Relaxed structures from a DFT study of an N vacancy near the interface of Si3N4 on Si(001)

They can include metastable forms and reference structures, such as a clean host or a free molecule. Learned potentials proposed many of the starting structures, and made any amorphous part.

A periodic cell (H18N71Si163, net moment 1 μB), relaxed in r2SCAN:
252
Lattice="11.5491 0 0 0 11.5491 0 0.5542 0.4135 28.1478" pbc="T T T"
Si 6.535 8.859 0.034
H 7.389 2.493 0.102
N 7.008 3.451 0.096
N 11.474 5.093 0.075
N 6.548 10.556 0.135
H 0.144 6.066 0.26
N 4.152 4.03 0.385
H 6.905 6.448 0.402
N 4.163 0.193 0.583
Si 9.711 0.438 0.804
Si 9.667 8.43 0.942
Si 9.983 4.597 0.956
Si 2.603 3.518 1.079
Si 5.713 3.773 1.188
Si 2.549 11.536 1.246
Si 2.816 7.728 1.346
Si 5.652 11.368 1.413
Si 5.2 7.804 1.601
Si 9.988 2.38 2.194
Si 2.148 5.661 2.333
Si 9.789 6.393 2.382
Si 9.61 10.177 2.463
Si 6.004 1.889 2.564
Si 5.898 5.761 2.564
Si 2.157 9.651 2.579
Si 2.311 1.861 2.661
Si 5.719 9.661 2.954
Si 8.051 2.162 3.709
Si 0.202 6.048 3.701
Si 0.23 2.161 3.755
Si 7.899 6.044 3.789
Si 0.084 9.871 3.754
Si 3.961 5.761 3.904
Si 4.161 1.926 4.048
Si 7.83 9.843 3.963
Si 3.832 9.73 4.226
Si 0.189 4.103 5.106
Si 7.938 4.068 5.12
Si 0.176 7.921 5.139
Si 0.174 0.228 5.165
Si 7.9 0.274 5.22
Si 4.052 3.914 5.31
Si 3.951 7.697 5.326
Si 7.864 7.883 5.252
Si 4.005 0.122 5.491
Si 9.835 4.055 6.517
Si 9.821 0.186 6.587
Si 2.063 4.025 6.565
Si 6.026 4.031 6.563
Si 2.022 7.844 6.619
Si 5.935 7.837 6.602
Si 9.821 7.857 6.557
Si 2.01 0.2 6.679
Si 6.016 0.189 6.679
Si 9.814 2.15 7.916
Si 9.814 5.947 7.938
Si 9.813 9.774 7.944
Si 2.034 2.148 7.985
Si 5.975 2.147 7.981
Si 2.051 5.928 7.961
Si 5.967 5.931 7.962
Si 2.067 9.769 7.973
Si 5.973 9.759 7.971
Si 4.003 2.155 9.293
Si 7.908 2.152 9.314
Si 11.709 5.931 9.341
Si 4.005 5.958 9.287
Si 7.886 5.95 9.312
Si 7.887 9.744 9.333
Si 4.019 9.779 9.303
Si 11.684 2.151 9.351
Si 11.716 9.748 9.352
Si 4.012 0.189 10.595
Si 7.886 0.187 10.6
Si 11.711 0.178 10.627
Si 3.991 4.071 10.68
Si 7.875 4.068 10.714
Si 11.71 4.061 10.745
Si 7.869 7.824 10.736
Si 11.722 7.82 10.747
Si 4.009 7.85 10.697
Si 5.945 0.228 11.92
Si 2.097 0.211 11.957
Si 5.907 4.088 12.041
Si 9.791 11.676 11.964
Si 2.105 4.083 12.1
Si 9.79 4.074 12.092
Si 2.113 7.837 12.122
Si 5.913 7.835 12.097
Si 9.789 7.789 12.109
Si 5.874 2.131 13.313
Si 9.797 2.061 13.267
Si 2.064 9.864 13.329
Si 5.966 9.877 13.275
Si 2.138 2.107 13.356
Si 9.784 9.766 13.353
Si 2.132 5.936 13.602
Si 5.872 5.918 13.557
Si 9.792 5.921 13.594
Si 7.845 2.023 14.529
Si 11.717 2.031 14.594
Si 4.036 10.033 14.57
Si 7.851 9.748 14.677
Si 11.695 9.791 14.711
Si 4.018 2.199 14.793
Si 7.799 5.848 14.919
Si 11.752 5.933 14.987
Si 4.017 5.934 15.116
Si 7.835 11.727 15.929
Si 4.102 8.233 15.97
Si 11.629 11.735 16.023
Si 4.005 0.288 16.132
Si 7.859 3.743 16.078
Si 11.706 3.799 16.097
Si 7.757 7.872 16.14
Si 11.82 7.991 16.24
Si 3.988 3.809 16.578
H 9.591 9.8 17.128
Si 9.669 0.69 17.287
Si 9.788 3.163 17.288
Si 9.723 8.312 17.304
Si 2.334 8.694 17.389
Si 6.017 11.703 17.403
Si 1.98 11.798 17.402
Si 5.893 8.535 17.456
Si 6.169 3.209 17.647
Si 1.795 3.316 17.733
N 6.063 10.13 18.187
N 2.096 10.258 18.262
N 6.27 1.549 18.477
N 1.618 1.649 18.486
N 2.738 7.44 18.533
N 5.637 7.365 18.715
H 6.346 6.637 18.754
N 9.799 4.001 18.881
N 6.653 4.327 18.943
N 1.319 4.531 18.94
H 11.554 7.177 18.896
H 6.801 10.09 18.902
N 3.998 5.104 19.415
Si 4.153 6.842 19.38
N 11.115 9.905 19.434
Si 9.912 11.168 19.404
Si 1.327 7.334 19.532
Si 9.809 8.722 19.61
Si 8.224 4.061 19.686
Si 11.321 4.251 19.771
Si 1.227 10.164 19.792
Si 0.778 1.375 20.058
N 8.735 10.084 20.122
N 10.664 0.878 20.229
Si 6.426 1.692 20.24
Si 5.362 4.318 20.169
Si 2.458 4.899 20.257
H 10.044 1.66 20.412
N 1.591 8.738 20.542
N 7.846 2.61 20.629
N 5.136 2.732 20.741
N 0.505 2.932 20.667
N 1.728 6.339 20.812
N 1.591 11.546 20.818
H 4 10.25 20.892
N 9.286 7.761 20.981
H 6.121 8.686 21.026
N 8.394 5.035 21.104
N 4.125 7.227 21.139
N 10.945 5.067 21.287
N 6.003 0.57 21.534
H 6.506 5.903 21.49
Si 2.549 7.747 21.518
N 5.773 5.212 21.576
Si 8.343 9.22 21.599
Si 9.584 6.154 21.689
N 6.616 9.222 21.738
N 3.105 4.396 21.799
N 3.989 10.41 21.901
Si 8.331 3.575 22.014
Si 11.262 3.489 22.062
Si 4.904 1.806 22.189
Si 4.269 5.772 22.16
Si 2.657 11.493 22.245
Si 5.701 10.573 22.312
N 3.185 1.596 22.382
N 9.806 2.754 22.407
H 11.586 8.714 22.439
H 10.999 11.581 22.838
Si 2.537 3.142 22.851
N 11.303 7.945 23.036
N 2.406 8.102 23.106
N 0.853 3.069 23.227
N 8.969 9.538 23.223
N 9.249 6.439 23.419
N 8.044 3.819 23.741
Si 9.817 8.086 23.821
N 2.104 10.852 23.822
N 10.882 11.522 23.849
N 8.24 0.939 23.925
N 5.45 2.013 23.859
Si 9.141 2.405 23.945
N 4.282 5.976 23.869
Si 1.107 7.435 23.929
N 6.048 10.792 24.026
N 1.425 5.805 24.085
Si 9.22 11.048 24.214
H 4.427 7.864 24.282
Si 2.664 9.25 24.328
N 3.119 3.566 24.398
Si 5.748 5.081 24.365
Si 6.591 0.85 24.483
H 0.686 5.264 24.52
Si 8.418 5.359 24.523
Si 2.927 5.276 24.726
N 4.279 8.762 24.748
Si 0.804 11.552 24.793
Si 12.037 2.781 24.855
N 6.958 6.186 24.934
N 10.33 2.571 25.09
Si 4.475 2.792 25.116
N 1.381 8.447 25.32
Si 5.543 9.722 25.312
N 1.315 1.501 25.544
N 10.088 8.361 25.542
N 5.305 4.162 25.77
N 12.027 4.131 25.914
N 8.743 10.722 25.864
N 9.183 4.954 26.029
N 6.575 0.967 26.221
N 11.884 10.722 26.161
N 3.939 1.726 26.341
Si 10.379 3.788 26.26
N 6.86 8.716 26.291
Si 11.634 9.041 26.258
Si 6.479 6.877 26.44
Si 8.748 9.087 26.352
N 2.953 5.481 26.464
N 4.711 10.565 26.516
Si 5.033 0.604 27.012
Si 2.32 1.742 26.953
Si 4.63 5.222 26.972
H 4.005 10.03 27.004
Si 7.993 11.856 27.048
Si 1.53 4.672 27.139
H 10.302 3.277 27.629
N 7.626 6.463 27.636
Si 8.618 5.092 27.683
Si 11.992 11.074 27.839
N 9.04 1.264 27.882
N 2.152 3.257 27.895
N 11.57 9.236 28.023
N 2.026 11.917 28.012
H 3.02 8.311 28.051
N 8.795 8.89 28.05

A periodic cell (H18N71Si163, charge -1), relaxed in r2SCAN:
252
Lattice="11.5491 0 0 0 11.5491 0 0.5542 0.4135 28.1478" pbc="T T T"
Si 6.537 8.854 0.038
H 7.389 2.495 0.099
N 7.005 3.451 0.088
N 11.47 5.095 0.067
N 6.547 10.552 0.131
H 0.157 6.058 0.278
N 4.153 4.029 0.379
H 6.885 6.437 0.398
N 4.163 0.189 0.578
Si 9.711 0.437 0.807
Si 9.669 8.429 0.943
Si 9.981 4.598 0.957
Si 2.604 3.519 1.081
Si 5.712 3.772 1.188
Si 2.548 11.535 1.245
Si 2.818 7.727 1.343
Si 5.651 11.365 1.412
Si 5.199 7.799 1.598
Si 9.987 2.383 2.193
Si 2.151 5.661 2.333
Si 9.791 6.394 2.382
Si 9.611 10.178 2.462
Si 6.002 1.888 2.562
Si 5.9 5.757 2.563
Si 2.156 9.648 2.576
Si 2.307 1.86 2.656
Si 5.719 9.657 2.95
Si 8.049 2.163 3.705
Si 0.204 6.05 3.701
Si 0.23 2.161 3.752
Si 7.9 6.042 3.788
Si 0.086 9.87 3.754
Si 3.962 5.76 3.903
Si 4.158 1.927 4.042
Si 7.83 9.841 3.959
Si 3.832 9.725 4.223
Si 0.19 4.103 5.105
Si 7.939 4.067 5.121
Si 0.177 7.921 5.143
Si 0.174 0.228 5.166
Si 7.9 0.274 5.217
Si 4.051 3.913 5.309
Si 3.949 7.694 5.33
Si 7.864 7.883 5.253
Si 4.005 0.121 5.484
Si 9.838 4.054 6.517
Si 9.819 0.185 6.586
Si 2.064 4.023 6.568
Si 6.025 4.031 6.564
Si 2.02 7.84 6.624
Si 5.934 7.837 6.603
Si 9.82 7.858 6.559
Si 2.01 0.195 6.678
Si 6.014 0.189 6.675
Si 9.816 2.147 7.912
Si 9.813 5.946 7.936
Si 9.808 9.777 7.94
Si 2.038 2.144 7.983
Si 5.975 2.145 7.978
Si 2.052 5.925 7.965
Si 5.965 5.93 7.962
Si 2.066 9.768 7.974
Si 5.97 9.761 7.968
Si 11.687 2.148 9.349
Si 4.006 2.152 9.294
Si 7.91 2.152 9.31
Si 11.708 5.932 9.342
Si 4.006 5.955 9.291
Si 7.886 5.95 9.312
Si 7.884 9.745 9.331
Si 4.017 9.776 9.305
Si 11.712 9.75 9.349
Si 4.013 0.186 10.599
Si 7.886 0.187 10.599
Si 11.712 0.177 10.63
Si 3.994 4.067 10.684
Si 7.875 4.066 10.714
Si 11.712 4.059 10.745
Si 4.007 7.849 10.701
Si 7.865 7.825 10.737
Si 11.719 7.824 10.745
Si 5.947 0.227 11.921
Si 2.099 0.21 11.961
Si 5.912 4.087 12.043
Si 9.79 11.677 11.964
Si 2.105 4.084 12.099
Si 9.79 4.073 12.09
Si 2.108 7.839 12.12
Si 5.912 7.832 12.099
Si 9.788 7.789 12.106
Si 5.873 2.13 13.315
Si 9.795 2.062 13.268
Si 2.067 9.863 13.332
Si 5.969 9.874 13.274
Si 2.138 2.109 13.358
Si 9.785 9.766 13.351
Si 2.129 5.941 13.599
Si 5.87 5.916 13.558
Si 9.793 5.922 13.589
Si 7.844 2.022 14.534
Si 11.716 2.032 14.597
Si 4.04 10.034 14.573
Si 7.853 9.747 14.677
Si 11.697 9.793 14.713
Si 4.018 2.201 14.798
Si 7.799 5.847 14.919
Si 11.75 5.935 14.989
Si 4.011 5.936 15.117
Si 7.835 11.724 15.933
Si 4.105 8.232 15.971
Si 11.63 11.735 16.026
Si 4.003 0.29 16.134
Si 7.857 3.746 16.081
Si 11.707 3.801 16.1
Si 7.758 7.872 16.14
Si 11.823 7.992 16.242
Si 3.987 3.812 16.579
H 9.585 9.803 17.149
Si 9.669 0.692 17.288
Si 9.788 3.162 17.285
Si 9.723 8.313 17.303
Si 2.337 8.698 17.388
Si 6.016 11.701 17.403
Si 1.982 11.799 17.403
Si 5.895 8.534 17.457
Si 6.165 3.208 17.643
Si 1.797 3.317 17.731
N 6.059 10.13 18.194
N 2.1 10.261 18.269
N 6.271 1.547 18.481
N 1.618 1.649 18.493
N 2.744 7.446 18.539
H 6.345 6.63 18.746
N 5.645 7.367 18.724
N 9.799 4.002 18.883
N 6.653 4.326 18.945
N 1.321 4.531 18.944
H 11.558 7.179 18.899
H 6.802 10.09 18.903
N 4.002 5.108 19.421
Si 4.158 6.846 19.383
N 11.117 9.904 19.441
Si 9.914 11.168 19.4
Si 1.331 7.338 19.532
Si 9.811 8.72 19.607
Si 8.224 4.061 19.682
Si 11.322 4.252 19.769
Si 1.229 10.165 19.795
Si 0.777 1.375 20.058
N 8.736 10.082 20.12
N 10.662 0.875 20.235
Si 6.426 1.691 20.238
Si 5.365 4.319 20.169
Si 2.459 4.902 20.257
H 10.042 1.661 20.401
N 1.593 8.74 20.547
N 7.847 2.609 20.629
N 5.14 2.734 20.745
N 0.499 2.932 20.669
N 1.729 6.341 20.814
N 1.59 11.547 20.823
H 3.999 10.253 20.891
N 9.287 7.762 20.981
H 6.127 8.694 21.013
N 8.392 5.036 21.103
N 4.127 7.226 21.144
N 10.944 5.069 21.287
N 6.003 0.57 21.533
H 6.506 5.903 21.501
Si 2.551 7.747 21.52
N 5.774 5.211 21.584
Si 8.345 9.221 21.595
Si 9.583 6.154 21.686
N 6.618 9.222 21.735
N 3.103 4.396 21.801
N 3.989 10.411 21.901
Si 8.327 3.577 22.012
Si 11.261 3.492 22.062
Si 4.905 1.806 22.189
Si 4.267 5.772 22.164
Si 2.657 11.494 22.245
Si 5.703 10.573 22.309
N 3.185 1.597 22.383
N 9.802 2.763 22.413
H 11.589 8.711 22.433
H 10.999 11.584 22.835
Si 2.536 3.143 22.852
N 11.304 7.947 23.036
N 2.406 8.102 23.108
N 0.851 3.069 23.226
N 8.97 9.539 23.22
N 9.25 6.44 23.417
N 8.034 3.822 23.739
Si 9.818 8.088 23.819
N 2.105 10.852 23.823
N 10.883 11.524 23.847
N 8.239 0.939 23.923
N 5.45 2.007 23.859
Si 9.137 2.406 23.946
N 4.278 5.981 23.872
Si 1.107 7.436 23.93
N 6.051 10.788 24.023
N 1.423 5.806 24.086
Si 9.22 11.047 24.213
Si 5.755 5.067 24.345
H 4.425 7.86 24.283
Si 2.665 9.25 24.33
N 3.117 3.567 24.399
Si 6.591 0.846 24.483
H 0.684 5.265 24.524
Si 8.417 5.364 24.522
Si 2.927 5.278 24.727
N 4.28 8.761 24.747
Si 0.804 11.553 24.793
Si 12.036 2.782 24.854
N 6.956 6.186 24.927
N 10.327 2.574 25.089
Si 4.478 2.795 25.113
N 1.382 8.448 25.32
Si 5.545 9.718 25.311
N 1.314 1.502 25.541
N 10.088 8.361 25.539
N 5.312 4.16 25.766
N 12.026 4.131 25.914
N 8.742 10.72 25.86
N 9.182 4.957 26.026
N 6.576 0.964 26.219
N 11.881 10.723 26.159
N 3.94 1.726 26.336
Si 10.377 3.791 26.261
N 6.86 8.714 26.283
Si 11.634 9.042 26.259
Si 8.746 9.085 26.35
Si 6.475 6.874 26.432
N 2.954 5.481 26.462
N 4.709 10.565 26.509
Si 5.033 0.604 27.01
Si 2.322 1.743 26.951
Si 4.633 5.222 26.968
H 4.014 10.026 27.007
Si 7.993 11.853 27.048
Si 1.53 4.672 27.139
H 10.297 3.275 27.627
N 7.621 6.463 27.63
Si 8.615 5.093 27.683
Si 11.991 11.076 27.84
N 9.044 1.26 27.877
N 2.154 3.256 27.89
H 3.019 8.311 28.047
N 8.797 8.887 28.046
N 11.57 9.236 28.02
N 2.027 11.917 28.006

A periodic cell (H18N71Si163, charge +1), relaxed in r2SCAN:
252
Lattice="11.5491 0 0 0 11.5491 0 0.5542 0.4135 28.1478" pbc="T T T"
H 7.348 2.501 0.01
N 6.997 3.467 0.049
H 7.631 6.83 0.023
N 11.508 5.135 0.051
Si 6.531 8.908 0.074
N 6.545 10.601 0.129
H 0.243 6.063 0.342
N 4.176 3.987 0.361
N 4.167 0.202 0.577
Si 9.723 0.468 0.791
Si 10.013 4.624 0.927
Si 9.715 8.466 0.964
Si 2.618 3.522 1.069
Si 5.735 3.785 1.185
Si 2.547 11.537 1.236
Si 2.833 7.74 1.342
Si 5.652 11.398 1.429
Si 5.215 7.808 1.596
Si 10 2.406 2.181
Si 2.184 5.668 2.334
Si 9.818 6.407 2.372
Si 5.928 5.778 2.522
Si 9.633 10.214 2.468
Si 2.313 1.865 2.648
Si 6.017 1.91 2.569
Si 2.164 9.657 2.574
Si 5.726 9.673 2.951
Si 0.237 2.17 3.748
Si 8.066 2.174 3.707
Si 0.229 6.052 3.694
Si 7.915 6.055 3.769
Si 0.101 9.885 3.76
Si 4.004 5.763 3.895
Si 4.165 1.933 4.041
Si 7.84 9.856 3.956
Si 3.839 9.736 4.225
Si 0.198 4.109 5.103
Si 7.949 4.082 5.113
Si 0.187 7.926 5.136
Si 0.184 0.24 5.167
Si 7.912 0.284 5.219
Si 7.875 7.89 5.24
Si 4.06 3.92 5.304
Si 3.963 7.699 5.318
Si 4.013 0.13 5.486
Si 9.843 4.06 6.515
Si 9.829 0.19 6.588
Si 2.073 4.028 6.562
Si 6.034 4.033 6.558
Si 2.034 7.845 6.614
Si 5.945 7.842 6.595
Si 9.828 7.858 6.553
Si 2.02 0.206 6.679
Si 6.024 0.194 6.676
Si 9.819 2.153 7.915
Si 9.819 5.949 7.938
Si 9.819 9.774 7.942
Si 5.983 2.15 7.978
Si 2.041 2.152 7.984
Si 2.058 5.929 7.959
Si 5.972 5.934 7.957
Si 2.074 9.77 7.969
Si 5.979 9.761 7.968
Si 4.01 2.155 9.291
Si 7.913 2.15 9.315
Si 11.689 2.15 9.348
Si 7.889 5.949 9.313
Si 11.716 5.93 9.341
Si 4.011 5.956 9.286
Si 7.891 9.742 9.332
Si 11.723 9.745 9.349
Si 4.023 9.777 9.302
Si 4.012 0.187 10.594
Si 7.888 0.183 10.6
Si 11.714 0.174 10.622
Si 3.994 4.068 10.681
Si 7.876 4.065 10.716
Si 11.714 4.057 10.745
Si 4.011 7.848 10.698
Si 7.869 7.822 10.738
Si 11.727 7.817 10.748
Si 5.944 0.221 11.921
Si 2.096 0.206 11.958
Si 5.907 4.079 12.046
Si 9.796 11.668 11.96
Si 2.107 4.075 12.101
Si 9.792 4.065 12.091
Si 2.117 7.831 12.127
Si 5.91 7.83 12.103
Si 9.793 7.78 12.106
Si 5.87 2.119 13.318
Si 9.798 2.051 13.265
Si 9.786 9.757 13.348
Si 2.066 9.86 13.333
Si 5.959 9.873 13.283
Si 2.134 2.099 13.364
Si 2.132 5.924 13.607
Si 5.865 5.908 13.561
Si 9.793 5.912 13.591
Si 7.846 2.003 14.526
Si 11.711 2.025 14.604
Si 4.03 10.033 14.588
Si 7.853 9.734 14.67
Si 11.694 9.783 14.71
Si 4.013 2.178 14.803
Si 7.797 5.834 14.913
Si 11.749 5.919 14.99
Si 4.011 5.915 15.127
Si 7.835 11.706 15.93
Si 4.09 8.22 15.972
Si 11.626 11.724 16.027
Si 7.857 3.726 16.067
Si 11.684 3.791 16.116
Si 7.751 7.856 16.13
Si 3.997 0.283 16.168
Si 11.817 7.979 16.237
Si 3.979 3.771 16.596
H 9.59 9.788 17.145
Si 9.668 0.677 17.29
Si 9.762 3.148 17.304
Si 9.716 8.295 17.29
Si 5.888 8.508 17.447
Si 2.321 8.683 17.394
Si 6.029 11.669 17.416
Si 1.953 11.788 17.433
Si 6.192 3.157 17.64
Si 1.758 3.286 17.755
N 6.062 10.095 18.195
N 2.074 10.243 18.285
N 6.333 1.505 18.496
N 1.543 1.63 18.532
N 2.721 7.433 18.549
H 6.34 6.596 18.734
N 5.631 7.323 18.694
N 9.752 3.961 18.918
N 6.657 4.26 18.949
H 11.542 7.184 18.928
H 6.804 10.049 18.905
N 1.276 4.485 18.982
N 3.963 5.077 19.383
Si 4.146 6.814 19.357
Si 9.878 11.15 19.411
N 11.091 9.896 19.469
Si 1.319 7.336 19.555
Si 9.795 8.703 19.59
Si 8.203 4.024 19.763
Si 11.269 4.232 19.788
Si 1.205 10.148 19.807
Si 0.692 1.364 20.098
Si 5.318 4.247 20.1
N 8.695 10.054 20.102
Si 2.435 4.89 20.248
N 10.573 0.842 20.328
Si 6.423 1.666 20.257
H 9.955 1.647 20.382
N 1.589 8.733 20.58
N 5.071 2.663 20.685
N 11.908 2.909 20.725
N 7.791 2.624 20.777
N 1.729 6.331 20.828
N 1.53 11.535 20.84
H 3.978 10.205 20.918
N 9.283 7.761 20.983
N 8.357 5.053 21.131
N 4.143 7.191 21.126
H 6.09 8.625 21.094
N 10.915 5.111 21.282
H 6.525 5.774 21.398
N 5.982 0.539 21.539
N 5.761 5.118 21.494
Si 2.574 7.727 21.526
Si 8.323 9.189 21.569
Si 9.544 6.16 21.679
N 3.09 4.364 21.778
N 6.603 9.196 21.768
N 3.965 10.397 21.922
Si 11.187 3.588 22.11
Si 4.303 5.711 22.101
Si 4.86 1.772 22.154
Si 8.109 3.679 22.18
Si 2.619 11.478 22.228
H 11.636 8.602 22.346
Si 5.687 10.557 22.321
N 3.147 1.573 22.39
N 9.667 3.046 22.676
Si 2.511 3.132 22.836
H 10.935 11.556 22.77
N 11.362 7.96 23.08
N 2.467 8.084 23.123
N 0.818 3.094 23.229
N 8.994 9.499 23.204
N 9.27 6.465 23.418
N 7.405 4.292 23.649
N 10.752 11.815 23.749
Si 9.68 1.809 23.836
N 5.448 2.023 23.816
N 4.467 5.804 23.798
Si 9.864 8.068 23.825
N 2.022 10.83 23.791
N 8.252 0.872 23.865
Si 1.168 7.421 23.951
N 6.066 10.794 24.033
N 1.542 5.802 24.078
H 4.49 7.924 24.212
Si 9.077 10.926 24.203
Si 2.675 9.251 24.337
N 3.111 3.532 24.39
Si 5.978 5.068 24.383
Si 6.596 0.874 24.453
H 0.82 5.25 24.539
Si 8.381 5.485 24.538
Si 3.047 5.244 24.701
N 4.303 8.765 24.755
Si 0.82 11.617 24.787
Si 0.568 2.832 24.887
N 6.959 6.326 25.022
Si 4.49 2.784 25.097
N 10.426 2.462 25.157
N 1.409 8.452 25.34
Si 5.559 9.731 25.334
N 1.39 1.519 25.517
N 10.093 8.362 25.548
N 5.364 4.15 25.706
N 12.019 4.181 25.911
N 8.722 10.697 25.863
N 9.16 4.909 25.969
N 11.818 10.757 26.093
N 6.596 0.985 26.189
Si 10.361 3.758 26.222
Si 11.643 9.059 26.247
N 3.976 1.746 26.343
N 3.022 5.463 26.435
N 6.869 8.74 26.359
Si 8.748 9.072 26.381
N 4.704 10.587 26.505
Si 6.497 6.909 26.557
Si 5.061 0.618 27.015
Si 2.359 1.757 26.957
Si 4.688 5.188 26.964
Si 7.994 11.88 27.043
Si 1.559 4.704 27.122
H 4.055 10.038 27.054
H 10.284 3.292 27.604
Si 8.635 5.084 27.665
N 7.686 6.487 27.712
N 9.062 1.275 27.848
Si 11.979 11.116 27.8
N 2.163 3.272 27.871
H 3.032 8.32 28.045
N 11.58 9.291 27.994
N 2.033 11.919 27.978
N 8.809 8.909 28.083
